Relaxed structures: Si0.1875Ge0.8125/Si on Si0.875Ge0.125(110)

Each layer is strained to the substrate's lattice, and an alloy is one quasirandom cell.

Bulk Si0.1875Ge0.8125, strained in its (110) plane (26 Ge and 6 Si atoms), relaxed in r2SCAN+rVV10:
32
Lattice="7.7202 0 0 0 10.918 0 0 0 8.0327" pbc="T T T"
Ge 3.86 0.03 1.003
Ge 7.719 0.047 0.973
Ge 1.932 4.098 1.024
Ge 5.79 4.099 0.968
Si 0.001 5.457 1.003
Si 3.86 5.473 0.976
Ge 1.928 9.545 0.994
Ge 5.791 9.544 0.999
Ge 0.023 1.376 3.01
Ge 3.836 1.378 3.009
Si 1.933 2.759 3.004
Ge 5.787 2.767 3.005
Ge 3.865 6.78 2.984
Ge 7.715 6.779 2.982
Ge 1.926 8.197 3.005
Ge 5.794 8.201 3.005
Ge 3.86 0.026 5.021
Ge 1.932 4.058 4.998
Ge 0.001 5.465 5.02
Ge 1.928 9.531 5.032
Ge 5.791 9.53 5.027
Ge 7.719 0.043 5.052
Ge 5.79 4.058 5.055
Ge 3.86 5.481 5.051
Ge 3.884 1.378 7.031
Si 7.697 1.379 7.032
Ge 1.905 2.74 7.035
Si 5.815 2.734 7.035
Ge 1.956 8.171 7.037
Ge 5.765 8.167 7.038
Ge 0.006 6.779 7.057
Si 3.855 6.781 7.057

A superlattice of the two layers (52 Ge and 76 Si atoms), relaxed in r2SCAN:
128
Lattice="7.7202 0 0 0 10.918 0 0 0 31.3859" pbc="T T T"
Ge 0.005 0.044 0.974
Ge 3.855 0.041 0.961
Ge 1.93 4.085 0.995
Ge 5.79 4.112 0.966
Si 0.006 5.481 0.97
Si 3.854 5.483 0.984
Ge 1.93 9.523 0.963
Ge 5.79 9.535 0.967
Ge 0.026 1.374 3.01
Ge 3.834 1.374 2.988
Si 1.932 2.764 2.993
Ge 5.788 2.769 2.999
Ge 3.863 6.781 2.993
Ge 7.717 6.781 2.97
Ge 1.928 8.204 2.998
Ge 5.792 8.208 2.991
Ge 3.86 0.031 5.011
Ge 1.932 4.057 4.993
Ge 0 5.467 5.012
Ge 1.928 9.535 5.029
Ge 5.791 9.532 5.02
Ge 7.719 0.047 5.056
Ge 5.79 4.055 5.056
Ge 3.861 5.481 5.056
Ge 3.885 1.379 7.029
Si 7.697 1.38 7.037
Ge 1.903 2.741 7.034
Si 5.816 2.736 7.04
Ge 1.957 8.175 7.037
Ge 5.763 8.17 7.036
Ge 0.006 6.781 7.053
Si 3.855 6.782 7.059
Ge -0.001 0.05 9.012
Ge 3.86 0.033 9.041
Ge 5.79 4.101 9.005
Si 0 5.46 9.034
Si 3.86 5.476 9.009
Ge 1.928 9.545 9.031
Ge 5.791 9.545 9.035
Ge 1.931 4.102 9.058
Ge 0.025 1.381 11.05
Ge 3.835 1.382 11.05
Si 1.933 2.766 11.042
Ge 5.788 2.772 11.048
Ge 3.865 6.777 11.019
Ge 7.715 6.776 11.017
Ge 1.927 8.197 11.045
Ge 5.793 8.201 11.044
Ge 1.932 4.05 13.047
Ge 0 0.05 13.093
Ge 3.859 0.034 13.066
Ge 5.79 4.053 13.109
Ge 0.001 5.47 13.062
Ge 3.859 5.485 13.089
Ge 1.928 9.532 13.076
Ge 5.791 9.535 13.066
Ge 3.885 1.351 15.107
Si 7.696 1.352 15.099
Ge 1.903 2.735 15.095
Si 5.815 2.731 15.101
Ge 0.003 6.793 15.096
Si 3.857 6.793 15.087
Ge 1.958 8.2 15.105
Ge 5.763 8.197 15.097
Si 7.715 -0.001 17.022
Si 1.931 4.11 17.047
Si 5.791 4.087 17.022
Si 3.865 5.447 17.013
Si 7.716 5.433 17.055
Si 1.93 9.578 17.051
Si 5.79 9.566 17.054
Si 3.864 10.903 17.063
Si -0.001 1.371 18.935
Si 1.932 2.724 18.944
Si 5.789 2.723 18.94
Si 3.862 6.826 18.928
Si 7.718 6.826 18.947
Si 1.928 8.181 18.941
Si 5.792 8.18 18.949
Si 3.861 1.371 18.955
Si 5.79 4.099 20.85
Si 3.859 5.456 20.847
Si 0.001 10.913 20.848
Si 1.93 4.097 20.855
Si 0.001 5.455 20.858
Si 1.93 9.552 20.855
Si 5.79 9.554 20.858
Si 3.859 10.911 20.86
Si 0 1.367 22.762
Si 3.86 1.367 22.769
Si 1.93 2.725 22.768
Si 5.79 2.726 22.763
Si 0 6.824 22.772
Si 3.86 6.824 22.766
Si 1.93 8.182 22.768
Si 5.791 8.183 22.77
Si 1.93 4.094 24.683
Si 5.79 4.094 24.679
Si 0 5.453 24.686
Si 3.86 5.454 24.683
Si 1.93 9.555 24.679
Si 5.79 9.555 24.68
Si 0 10.913 24.676
Si 3.86 10.913 24.679
Si 0 1.362 26.593
Si 3.86 1.362 26.593
Si 1.93 2.72 26.596
Si 5.79 2.721 26.59
Si 0 6.828 26.597
Si 3.86 6.828 26.597
Si 1.93 8.186 26.592
Si 5.79 8.186 26.594
Si 1.93 4.103 28.501
Si 5.79 4.101 28.495
Si -0.001 5.452 28.506
Si 3.861 5.452 28.51
Si 1.93 9.554 28.506
Si 5.79 9.551 28.51
Si -0.001 10.909 28.508
Si 3.861 10.908 28.505
Si 0.001 1.394 30.395
Si 3.859 1.394 30.388
Si 1.931 2.729 30.403
Si 5.79 2.728 30.397
Si 0.002 6.816 30.423
Si 3.858 6.816 30.431
Si 1.93 8.158 30.397
Si 5.791 8.158 30.406
